Relaxed crystal structures

Cu2Mn3O8 (C2/m), relaxed in r2SCAN:
{"group": "C2/m", "cell": {"a": 9.87, "b": 5.618, "c": 6.184, "beta": 130.69}, "sites": [["Cu", "4i", 0.1807, 0.5, 0.433], ["Mn", "2a", 0, 0, 0], ["Mn", "4e", 0.25, 0.25, 0], ["O", "8j", 0.1868, 0.2277, 0.2379], ["O", "4i", 0.9206, 0, 0.2051], ["O", "4i", 0.9096, 0.5, 0.1977]]}

Cu2Mn3O8 (C2/m), relaxed in r2SCAN:
{"group": "C2/m", "cell": {"a": 9.898, "b": 5.804, "c": 5.643, "beta": 117.86}, "sites": [["Cu", "2a", 0, 0, 0], ["Cu", "2d", 0, 0.5, 0.5], ["Mn", "2b", 0, 0.5, 0], ["Mn", "4e", 0.25, 0.25, 0], ["O", "8j", 0.9654, 0.279, 0.2138], ["O", "4i", 0.2158, 0, 0.1815], ["O", "4i", 0.2821, 0, 0.8061]]}

Mn2V3O8 (R-3m), relaxed in r2SCAN:
{"group": "R-3m", "cell": {"a": 5.765, "c": 15.036}, "sites": [["Mn", "6c", 0, 0, 0.1237], ["V", "9e", 0.5, 0, 0], ["O", "18h", 0.1771, 0.3542, 0.067], ["O", "6c", 0, 0, 0.258]]}

Mn3V2O8 (C2/m), relaxed in r2SCAN:
{"group": "C2/m", "cell": {"a": 10.497, "b": 5.758, "c": 4.871, "beta": 111.02}, "sites": [["Mn", "4i", 0.2272, 0.5, 0.6612], ["Mn", "2c", 0, 0, 0.5], ["V", "4g", 0, 0.2748, 0], ["O", "8j", 0.1127, 0.2256, 0.4018], ["O", "4i", 0.1016, 0, 0.9105], ["O", "4i", 0.1112, 0.5, 0.9294]]}

Mn3Ti2O8 (C2/m), relaxed in r2SCAN:
{"group": "C2/m", "cell": {"a": 9.892, "b": 5.888, "c": 4.987, "beta": 99.17}, "sites": [["Mn", "4i", 0.2098, 0.5, 0.5783], ["Mn", "2c", 0, 0, 0.5], ["Ti", "4g", 0, 0.2571, 0], ["O", "8j", 0.1133, 0.2217, 0.3644], ["O", "4i", 0.0996, 0, 0.8524], ["O", "4i", 0.1079, 0.5, 0.895]]}

Mn3Cr2O8 (C2/m), relaxed in r2SCAN:
{"group": "C2/m", "cell": {"a": 9.612, "b": 5.792, "c": 4.908, "beta": 98.35}, "sites": [["Mn", "4i", 0.2099, 0.5, 0.5748], ["Mn", "2c", 0, 0, 0.5], ["Cr", "4g", 0, 0.253, 0], ["O", "8j", 0.1204, 0.2244, 0.3643], ["O", "4i", 0.1018, 0, 0.85], ["O", "4i", 0.1063, 0.5, 0.8817]]}

Mn3V2O8 (C2/m), relaxed in r2SCAN+U:
{"group": "C2/m", "cell": {"a": 10.519, "b": 5.889, "c": 4.878, "beta": 111.42}, "sites": [["Mn", "4i", 0.2241, 0.5, 0.6612], ["Mn", "2c", 0, 0, 0.5], ["V", "4g", 0, 0.2685, 0], ["O", "8j", 0.1115, 0.2205, 0.3995], ["O", "4i", 0.1041, 0, 0.9111], ["O", "4i", 0.1018, 0.5, 0.9162]]}
